Relaxed structures: R-3c GaF3(10-14) on Fm-3m KBr(100)

2 cells of GaF3(10-14) on 3 of KBr(100), with [1-210] along [011]; the film is strained by −2.2% and −4.2% in the plane and +2.3% along its normal. The learned potential PET-MAD placed the film on the substrate, for up to three pairs of terminations. DFT then relaxed up to 6 Å on each side of the interface, with the rest of the substrate held and the rest of the film rigid, and the same atoms of each slab alone.

The interface (18 Br, 84 F, 28 Ga and 18 K atoms), relaxed in r2SCAN+rVV10:
148
Lattice="4.6282 0 0 0 13.8845 0 0 0 50.4" pbc="T T F"
Br 0 4.626 6.748
Br 0 9.254 6.748
Br 0 13.882 6.748
K 2.315 2.314 6.765
K 2.315 6.942 6.765
K 2.315 11.57 6.765
K 0.012 0.008 10.019
Br 2.309 2.313 10.03
K 0.012 4.636 10.019
Br 2.309 6.941 10.03
K 0.012 9.264 10.019
Br 2.309 11.569 10.03
Br 0 0 13.3
K 2.314 2.314 13.3
Br 0 4.628 13.3
K 2.314 6.942 13.3
Br 0 9.256 13.3
K 2.314 11.57 13.3
K 0 0 16.572
Br 2.314 2.314 16.572
K 0 4.628 16.572
Br 2.314 6.942 16.572
K 0 9.256 16.572
Br 2.314 11.57 16.572
Br 4.614 9.23 19.8
K 2.309 11.546 19.815
Br 4.627 0.046 19.891
K 2.308 2.327 19.863
K 2.296 6.903 19.852
Br 4.61 4.562 19.984
Br 2.115 6.897 23.035
Br 2.375 11.539 22.984
K 4.571 9.201 23.086
K 0.151 13.733 23.168
K 4.501 4.777 23.572
Br 2.652 2.17 23.742
F 0.858 9.97 25.383
F 3.67 13.459 25.413
F 0.546 3.24 25.547
F 3.877 6.597 25.524
F 1.448 0.697 26.239
Ga 2.082 2.537 26.158
F 2.848 4.313 26.155
F 1.637 7.75 26.341
F 2.948 11.198 26.366
Ga 2.478 6.092 26.491
Ga 2.119 9.544 26.534
Ga 2.376 12.996 26.509
F 3.58 1.933 27.253
F 3.716 8.936 27.349
F 0.817 12.32 27.339
F 0.897 5.491 27.362
F 1.391 2.821 27.971
F 3.141 6.398 28.194
F 1.426 9.856 28.211
F 3.082 13.3 28.187
Ga 4.528 2.253 28.902
F 0.66 0.518 28.955
F 3.888 4.019 28.953
Ga 0.032 5.72 29.04
F 0.674 7.498 29.041
F 3.862 10.951 29.038
Ga 4.62 12.673 29.049
Ga 4.53 9.2 29.071
F 3.116 1.639 29.975
F 1.497 5.09 29.98
F 3.052 8.56 29.983
F 1.467 12.031 29.984
F 0.794 2.557 30.621
F 3.8 6.036 30.718
F 0.739 9.526 30.743
F 3.787 12.99 30.724
F 1.564 0.233 31.655
Ga 2.271 1.968 31.656
F 2.975 3.704 31.654
Ga 2.271 5.44 31.656
F 1.564 7.175 31.655
Ga 2.271 8.911 31.656
F 2.975 10.646 31.654
Ga 2.271 12.382 31.656
F 3.774 1.379 32.62
F 0.769 4.847 32.621
F 3.774 8.321 32.62
F 0.769 11.79 32.621
F 1.457 2.301 33.338
F 3.084 5.772 33.338
F 1.457 9.243 33.338
F 3.084 12.714 33.338
Ga 4.585 1.709 34.304
F 3.878 3.444 34.303
Ga 4.585 5.18 34.303
F 0.661 6.916 34.302
Ga 4.585 8.652 34.304
F 3.878 10.387 34.303
Ga 4.585 12.122 34.303
F 0.661 13.858 34.302
F 3.084 1.117 35.269
F 1.46 4.59 35.267
F 3.084 8.059 35.269
F 1.46 11.532 35.267
F 0.77 2.041 35.985
F 3.772 5.512 35.986
F 0.77 8.984 35.985
F 3.772 12.454 35.986
F 2.975 3.185 36.95
F 2.975 10.127 36.95
Ga 2.271 1.449 36.951
Ga 2.271 4.921 36.951
F 1.564 6.656 36.95
Ga 2.271 8.391 36.951
Ga 2.271 11.863 36.951
F 1.564 13.598 36.95
F 3.774 0.859 37.915
F 0.769 4.328 37.916
F 3.774 7.802 37.915
F 0.769 11.27 37.916
F 1.467 1.799 38.634
F 3.071 5.264 38.636
F 1.467 8.741 38.634
F 3.071 12.206 38.636
Ga 4.619 1.188 39.594
F 3.871 2.906 39.581
Ga 4.55 4.657 39.593
F 0.666 6.377 39.583
Ga 4.619 8.13 39.594
F 3.871 9.848 39.581
Ga 4.55 11.599 39.593
F 0.666 13.319 39.583
F 3.135 0.524 40.507
F 1.407 3.993 40.504
F 3.135 7.466 40.507
F 1.407 10.935 40.504
F 0.812 1.485 41.309
F 3.733 4.954 41.309
F 0.812 8.427 41.309
F 3.733 11.896 41.309
F 3.013 2.636 42.141
F 1.532 6.106 42.142
F 3.013 9.578 42.141
F 1.532 13.048 42.142
Ga 2.36 0.87 42.183
Ga 2.183 4.338 42.181
Ga 2.36 7.812 42.183
Ga 2.183 11.281 42.181
F 3.302 0.423 43.568
F 1.231 3.889 43.558
F 3.302 7.365 43.568
F 1.231 10.831 43.558

The strained slab of R-3c GaF3(10-14) alone (84 F and 28 Ga atoms), relaxed in r2SCAN+rVV10:
112
Lattice="4.6282 0 0 0 13.8845 0 0 0 32" pbc="T T F"
F 1.179 3.024 6.802
F 3.345 6.485 6.787
F 1.177 9.967 6.801
F 3.345 13.427 6.79
Ga 2.17 2.564 8.149
Ga 2.365 6.035 8.145
Ga 2.17 9.509 8.148
Ga 2.36 12.976 8.145
F 1.532 0.793 8.162
F 3.002 4.263 8.168
F 1.536 7.736 8.165
F 3.004 11.207 8.168
F 3.736 1.946 9.001
F 0.804 5.42 9.002
F 3.733 8.89 9.001
F 0.794 12.363 8.997
F 1.41 2.903 9.824
F 3.123 6.376 9.821
F 1.412 9.844 9.824
F 3.123 13.316 9.818
F 0.664 0.52 10.734
Ga 4.545 2.24 10.72
F 3.872 3.992 10.734
Ga 4.616 5.713 10.719
F 0.667 7.463 10.73
Ga 4.546 9.182 10.719
F 3.869 10.934 10.728
Ga 4.615 12.654 10.719
F 3.068 1.622 11.674
F 1.465 5.095 11.673
F 3.067 8.567 11.672
F 1.464 12.039 11.673
F 0.759 2.569 12.401
F 3.772 6.04 12.4
F 0.759 9.51 12.4
F 3.772 12.984 12.399
F 1.559 0.227 13.354
Ga 2.266 1.963 13.354
F 2.97 3.698 13.353
Ga 2.266 5.434 13.354
F 1.559 7.17 13.354
Ga 2.266 8.905 13.354
F 2.97 10.64 13.353
Ga 2.266 12.377 13.354
F 3.769 1.373 14.318
F 0.765 4.842 14.319
F 3.769 8.315 14.318
F 0.765 11.784 14.319
F 1.453 2.295 15.036
F 3.08 5.766 15.036
F 1.453 9.237 15.036
F 3.08 12.709 15.036
Ga 4.58 1.704 16.002
F 3.873 3.439 16.001
Ga 4.58 5.174 16.002
F 0.656 6.91 16
Ga 4.58 8.646 16.002
F 3.873 10.381 16.001
Ga 4.58 12.116 16.002
F 0.656 13.852 16
F 3.079 1.111 16.967
F 1.455 4.584 16.966
F 3.079 8.053 16.967
F 1.455 11.527 16.966
F 0.765 2.036 17.684
F 3.767 5.506 17.684
F 0.765 8.978 17.684
F 3.767 12.449 17.684
Ga 2.266 1.443 18.649
F 2.97 3.179 18.648
Ga 2.266 4.915 18.649
F 1.559 6.65 18.649
Ga 2.266 8.386 18.649
F 2.97 10.121 18.648
Ga 2.266 11.857 18.649
F 1.559 13.592 18.649
F 3.769 0.853 19.613
F 0.765 4.322 19.614
F 3.769 7.796 19.613
F 0.765 11.264 19.614
F 1.462 1.793 20.332
F 3.066 5.258 20.335
F 1.462 8.735 20.332
F 3.066 12.2 20.335
Ga 4.614 1.182 21.292
F 3.866 2.901 21.279
Ga 4.545 4.651 21.291
F 0.662 6.371 21.281
Ga 4.614 8.124 21.292
F 3.866 9.843 21.279
Ga 4.545 11.593 21.291
F 0.662 13.313 21.281
F 3.13 0.518 22.205
F 1.402 3.987 22.203
F 3.13 7.46 22.205
F 1.402 10.929 22.203
F 0.807 1.479 23.007
F 3.728 4.948 23.007
F 0.807 8.421 23.007
F 3.728 11.891 23.007
F 3.009 2.63 23.84
F 1.527 6.1 23.84
F 3.009 9.572 23.84
F 1.527 13.042 23.84
Ga 2.356 0.864 23.882
Ga 2.179 4.333 23.879
Ga 2.356 7.806 23.882
Ga 2.179 11.275 23.879
F 3.297 0.417 25.266
F 1.226 3.883 25.256
F 3.297 7.36 25.266
F 1.226 10.825 25.256
